Relaxed structures: P63/mmc Hf(10-11) on P213 RhSi(111)

4 cells of Hf(10-11) on 2 of RhSi(111), with [1-210] along [10-1]; the film is strained by +3.9% and +0.0% in the plane and −1.4% along its normal. The learned potential PET-MAD placed the film on the substrate, for up to three pairs of terminations. DFT then relaxed up to 6 Å on each side of the interface, with the rest of the substrate held and the rest of the film rigid, and the same atoms of each slab alone.

The interface (Hf40Rh40Si40), relaxed in r2SCAN+rVV10:
120
Lattice="6.6151 0 0 0 11.4577 0 0 0 38.4" pbc="T T F"
Si 5.491 2.373 7.422
Si 1.82 3.573 7.426
Si 5.928 5.526 7.423
Si 2.184 8.101 7.422
Si 5.128 9.302 7.426
Si 2.62 11.255 7.423
Rh 4.865 0.188 8.062
Rh 1.036 1.43 8.061
Rh 4.032 4.125 8.06
Rh 1.557 5.917 8.062
Rh 4.343 7.159 8.061
Rh 0.724 9.854 8.06
Si 3.309 1.914 8.838
Si 0.002 7.643 8.838
Rh 0.004 3.819 9.231
Rh 3.311 9.547 9.231
Si 6.011 1.552 9.938
Si 2.268 4.43 9.934
Si 4.958 5.477 9.939
Si 2.704 7.281 9.938
Si 5.576 10.159 9.934
Si 1.65 11.206 9.939
Rh 3.97 0.397 10.762
Rh 1.666 2.093 10.761
Rh 4.286 3.241 10.761
Rh 0.662 6.126 10.762
Rh 4.973 7.822 10.761
Rh 0.979 8.97 10.761
Si 6.614 3.82 11.652
Si 3.307 9.549 11.652
Rh 0.001 0 11.812
Rh 3.309 5.729 11.812
Si 2.263 0.603 12.615
Si 4.961 1.658 12.615
Si 2.699 3.468 12.615
Si 5.57 6.332 12.615
Si 1.654 7.387 12.615
Si 6.006 9.197 12.615
Rh 0.64 2.279 13.456
Rh 4.961 4.035 13.456
Rh 1.014 5.144 13.456
Rh 3.948 8.008 13.456
Rh 1.654 9.764 13.456
Rh 4.321 10.873 13.456
Si 0 0 14.322
Si 3.307 5.729 14.322
Rh 3.308 1.917 14.513
Rh 0.004 7.632 14.499
Si 5.559 2.501 15.306
Si 1.691 3.574 15.302
Si 5.972 5.395 15.297
Si 2.245 8.224 15.302
Si 4.976 9.295 15.295
Si 2.697 11.129 15.298
Rh 4.28 7.053 16.106
Rh 0.639 9.941 16.112
Rh 4.958 0.239 16.164
Rh 1.026 1.325 16.187
Rh 3.941 4.189 16.215
Rh 1.654 5.93 16.197
Si 0.03 7.615 16.995
Si 3.329 1.899 17.077
Rh -0.001 3.828 17.073
Rh 3.293 9.556 17.116
Si 5.543 10.089 17.937
Si 5.986 1.639 18.048
Si 1.769 11.233 17.993
Si 2.257 4.444 18.144
Si 4.929 5.444 18.128
Si 2.657 7.29 18.056
Rh 4.956 7.811 18.705
Rh 0.943 9.036 18.77
Rh 4.159 0.316 18.939
Rh 1.603 2.149 18.909
Rh 4.262 3.203 18.988
Rh 0.626 6.125 18.955
Si 6.558 3.876 19.456
Si 3.34 9.432 19.592
Rh 3.277 5.814 19.979
Rh 1.621 11.214 20.399
Hf 5.944 10.204 20.865
Hf 6.412 1.69 21.023
Hf 1.548 7.646 21.056
Hf 3.262 1.716 21.161
Hf 4.901 7.501 21.274
Hf 1.619 4.369 21.483
Hf 4.955 4.428 21.6
Hf 3.307 10.136 22.122
Hf 1.453 0.463 23.462
Hf 3.228 6.25 23.46
Hf 4.966 0.555 23.615
Hf 6.589 6.145 23.554
Hf 6.599 3.084 23.947
Hf 3.227 3.124 23.976
Hf 1.487 8.811 24.043
Hf 5.081 8.843 24.011
Hf 1.607 4.905 25.909
Hf 4.915 4.905 25.909
Hf 3.261 10.634 25.909
Hf 6.569 10.634 25.909
Hf 1.606 1.793 26.355
Hf 4.914 1.793 26.355
Hf 3.26 7.521 26.355
Hf 6.567 7.521 26.355
Hf 3.257 3.613 28.284
Hf 6.565 3.613 28.284
Hf 1.603 9.342 28.284
Hf 4.911 9.342 28.284
Hf 3.263 0.478 28.798
Hf 6.57 0.478 28.798
Hf 1.609 6.207 28.798
Hf 4.917 6.207 28.798
Hf 1.603 2.416 30.586
Hf 4.91 2.416 30.586
Hf 3.257 8.145 30.586
Hf 6.564 8.145 30.586
Hf 3.262 4.97 31.012
Hf 6.57 4.97 31.012
Hf 1.609 10.698 31.012
Hf 4.916 10.698 31.012

The strained slab of P63/mmc Hf(10-11) alone (Hf40), relaxed in r2SCAN+rVV10:
40
Lattice="6.6151 0 0 0 11.4577 0 0 0 23.04" pbc="T T F"
Hf 3.206 1.849 6.626
Hf 6.514 1.849 6.626
Hf 1.552 7.578 6.626
Hf 4.86 7.578 6.626
Hf 1.552 4.396 7.065
Hf 4.86 4.396 7.065
Hf 3.206 10.125 7.065
Hf 6.513 10.125 7.065
Hf 1.552 0.58 8.893
Hf 4.86 0.58 8.893
Hf 3.206 6.309 8.893
Hf 6.514 6.309 8.893
Hf 3.206 3.155 9.364
Hf 6.513 3.155 9.364
Hf 1.552 8.883 9.364
Hf 4.86 8.883 9.364
Hf 1.552 4.932 11.295
Hf 4.86 4.932 11.295
Hf 3.206 10.661 11.295
Hf 6.514 10.661 11.295
Hf 1.551 1.819 11.741
Hf 4.859 1.819 11.741
Hf 3.205 7.548 11.741
Hf 6.513 7.548 11.741
Hf 3.202 3.64 13.67
Hf 6.51 3.64 13.67
Hf 1.548 9.369 13.67
Hf 4.856 9.369 13.67
Hf 3.208 0.505 14.184
Hf 6.516 0.505 14.184
Hf 1.554 6.234 14.184
Hf 4.862 6.234 14.184
Hf 1.548 2.443 15.973
Hf 4.856 2.443 15.973
Hf 3.202 8.172 15.973
Hf 6.509 8.172 15.973
Hf 3.208 4.996 16.398
Hf 6.515 4.996 16.398
Hf 1.554 10.725 16.398
Hf 4.861 10.725 16.398

The interface (Hf40Rh40Si40), relaxed in r2SCAN+rVV10:
120
Lattice="6.6151 0 0 0 11.4577 0 0 0 38.4" pbc="T T F"
Rh 3.308 1.911 7.229
Rh 0.001 7.64 7.229
Si 5.507 2.399 7.829
Si 1.789 3.571 7.836
Si 5.943 5.495 7.832
Si 2.199 8.127 7.829
Si 5.096 9.3 7.836
Si 2.636 11.224 7.832
Rh 4.938 0.065 8.612
Rh 0.893 1.427 8.609
Rh 4.099 4.249 8.611
Rh 1.63 5.794 8.612
Rh 4.2 7.156 8.609
Rh 0.792 9.978 8.611
Si 3.306 1.915 9.52
Si 6.614 7.644 9.52
Rh 0.003 3.818 9.809
Rh 3.31 9.547 9.809
Si 6.005 1.548 10.455
Si 2.275 4.428 10.455
Si 4.956 5.486 10.456
Si 2.698 7.277 10.455
Si 5.582 10.157 10.455
Si 1.649 11.214 10.456
Rh 3.974 0.408 11.321
Rh 1.67 2.084 11.321
Rh 4.276 3.241 11.322
Rh 0.666 6.136 11.321
Rh 4.978 7.813 11.321
Rh 0.968 8.97 11.322
Si 6.614 3.82 12.198
Si 3.307 9.549 12.198
Rh 0 0 12.354
Rh 3.307 5.729 12.354
Si 2.263 0.603 13.169
Si 4.961 1.658 13.169
Si 2.699 3.468 13.169
Si 5.57 6.332 13.169
Si 1.654 7.387 13.169
Si 6.006 9.197 13.169
Rh 0.64 2.279 14.009
Rh 4.961 4.035 14.009
Rh 1.014 5.144 14.009
Rh 3.948 8.008 14.009
Rh 1.654 9.764 14.009
Rh 4.321 10.873 14.009
Si 3.321 5.74 14.876
Si 6.594 11.452 14.865
Rh 6.608 7.626 15.04
Rh 3.306 1.911 15.055
Si 2.677 11.127 15.84
Si 5.564 2.51 15.879
Si 1.655 3.561 15.866
Si 6.016 5.378 15.885
Si 2.26 8.209 15.856
Si 4.962 9.286 15.855
Rh 4.93 0.205 16.734
Rh 0.968 1.326 16.666
Rh 3.977 4.197 16.694
Rh 1.661 5.936 16.681
Rh 0.627 9.889 16.659
Rh 4.342 7.058 16.76
Si 3.322 1.925 17.567
Si 0.005 7.617 17.592
Rh 0.02 3.814 17.742
Rh 3.295 9.526 17.713
Si 1.685 11.162 18.437
Si 2.266 4.352 18.465
Si 5.491 10.066 18.508
Si 5.944 1.643 18.649
Si 5.03 5.408 18.648
Si 2.731 7.316 18.624
Rh 1.621 1.884 19.332
Rh 4.195 3.321 19.43
Rh 0.852 6.118 19.399
Rh 0.878 9.13 19.396
Rh 4.014 0.377 19.473
Rh 4.948 7.62 19.572
Si 3.227 9.248 20.283
Si 1.135 3.795 20.628
Hf 2.929 5.57 21.202
Hf 5.42 10.574 21.265
Hf 1.756 11.236 21.264
Hf 5.859 5.319 21.411
Hf 6.109 2.042 21.643
Hf 3.119 2.342 21.742
Hf 0.985 7.968 21.787
Hf 4.599 7.897 22.25
Hf 1.227 3.991 23.574
Hf 4.588 4.003 23.812
Hf 2.884 9.726 23.774
Hf 6.301 9.756 23.898
Hf 1.282 0.932 24.118
Hf 4.535 0.879 24.129
Hf 2.818 6.571 24.213
Hf 6.328 6.547 24.261
Hf 2.92 2.684 26.122
Hf 6.228 2.684 26.122
Hf 1.266 8.413 26.122
Hf 4.574 8.413 26.122
Hf 1.265 5.3 26.568
Hf 4.573 5.3 26.568
Hf 2.919 11.029 26.568
Hf 6.227 11.029 26.568
Hf 1.262 1.392 28.497
Hf 4.57 1.392 28.497
Hf 2.916 7.12 28.497
Hf 6.224 7.12 28.497
Hf 2.922 3.985 29.012
Hf 6.23 3.985 29.012
Hf 1.268 9.714 29.012
Hf 4.576 9.714 29.012
Hf 2.916 0.195 30.8
Hf 6.223 0.195 30.8
Hf 1.262 5.923 30.8
Hf 4.569 5.923 30.8
Hf 1.268 2.748 31.226
Hf 4.575 2.748 31.226
Hf 2.921 8.477 31.226
Hf 6.229 8.477 31.226

The interface (Hf40Rh40Si40), relaxed in r2SCAN+rVV10:
120
Lattice="6.6151 0 0 0 11.4577 0 0 0 38.4" pbc="T T F"
Si 3.307 1.919 7.018
Si -0.001 7.648 7.018
Rh 0.005 3.819 7.62
Rh 3.313 9.548 7.62
Si 6.043 1.611 8.08
Si 2.206 4.428 8.082
Si 4.997 5.427 8.083
Si 2.736 7.34 8.08
Si 5.514 10.157 8.082
Si 1.689 11.156 8.083
Rh 4.107 0.497 8.84
Rh 1.686 1.934 8.844
Rh 4.14 3.312 8.842
Rh 0.799 6.226 8.84
Rh 4.993 7.663 8.844
Rh 0.833 9.04 8.842
Si 6.614 3.821 9.866
Si 3.306 9.549 9.866
Rh 0.004 0 10.099
Rh 3.311 5.729 10.099
Si 2.268 0.603 10.784
Si 4.965 1.662 10.786
Si 2.695 3.468 10.783
Si 5.575 6.332 10.784
Si 1.658 7.39 10.786
Si 6.002 9.197 10.783
Rh 0.687 2.318 11.619
Rh 4.968 3.976 11.618
Rh 0.957 5.168 11.618
Rh 3.994 8.047 11.619
Rh 1.661 9.705 11.618
Rh 4.264 10.897 11.618
Si 0 0 12.492
Si 3.307 5.729 12.492
Rh 3.307 1.91 12.671
Rh 0 7.638 12.671
Si 5.57 2.513 13.486
Si 1.654 3.567 13.486
Si 6.006 5.377 13.486
Si 2.263 8.242 13.486
Si 4.961 9.296 13.486
Si 2.699 11.106 13.486
Rh 4.961 0.216 14.327
Rh 1.014 1.324 14.327
Rh 3.948 4.189 14.327
Rh 1.654 5.944 14.327
Rh 4.321 7.053 14.327
Rh 0.64 9.918 14.327
Si 3.289 1.907 15.179
Si 0.025 7.65 15.204
Rh 3.321 9.549 15.307
Rh 6.608 3.824 15.366
Si 5.998 1.567 16.186
Si 2.252 4.429 16.209
Si 4.962 5.463 16.194
Si 2.701 7.307 16.204
Si 1.646 11.184 16.21
Si 5.583 10.108 16.265
Rh 4.948 7.762 16.939
Rh 3.962 0.375 16.958
Rh 1.619 2.107 17.017
Rh 4.274 3.27 16.985
Rh 1.061 8.968 17.016
Rh 0.674 6.087 17.063
Si 3.395 9.53 17.815
Si 0.054 3.856 17.919
Rh 6.6 0.001 18.125
Rh 3.315 5.772 18.175
Si 2.119 0.553 18.832
Si 4.999 1.687 18.804
Si 5.543 6.286 18.839
Si 2.748 3.586 18.92
Si 1.652 7.392 18.862
Rh 4.35 8.17 19.616
Rh 4.129 11.118 19.639
Rh 4.992 3.852 19.686
Rh 0.893 2.425 19.783
Rh 1.831 9.52 19.82
Rh 0.927 5.329 19.905
Si 6.123 9.695 19.859
Hf 5.945 0.875 21.311
Hf 2.809 7.068 21.438
Hf 2.629 1.001 21.532
Hf 6.126 7.124 21.46
Hf 2.868 3.983 21.756
Hf 6.155 3.907 21.988
Hf 4.344 9.722 22.038
Hf 1.121 9.746 22.231
Hf 1.207 5.647 23.812
Hf 4.438 5.641 23.828
Hf 6.096 11.441 24.083
Hf 1.22 2.57 24.237
Hf 4.422 2.582 24.206
Hf 2.84 11.361 24.15
Hf 2.842 8.222 24.387
Hf 6.075 8.245 24.398
Hf 2.818 4.327 26.294
Hf 6.126 4.327 26.294
Hf 1.164 10.055 26.294
Hf 4.472 10.055 26.294
Hf 2.817 1.214 26.74
Hf 6.124 1.214 26.74
Hf 1.163 6.942 26.74
Hf 4.471 6.942 26.74
Hf 1.16 3.034 28.669
Hf 4.468 3.034 28.669
Hf 2.814 8.763 28.669
Hf 6.122 8.763 28.669
Hf 2.82 5.628 29.184
Hf 6.127 5.628 29.184
Hf 1.166 11.357 29.184
Hf 4.474 11.357 29.184
Hf 2.813 1.837 30.972
Hf 6.121 1.837 30.972
Hf 1.16 7.566 30.972
Hf 4.467 7.566 30.972
Hf 1.165 4.391 31.398
Hf 4.473 4.391 31.398
Hf 2.819 10.119 31.398
Hf 6.127 10.119 31.398
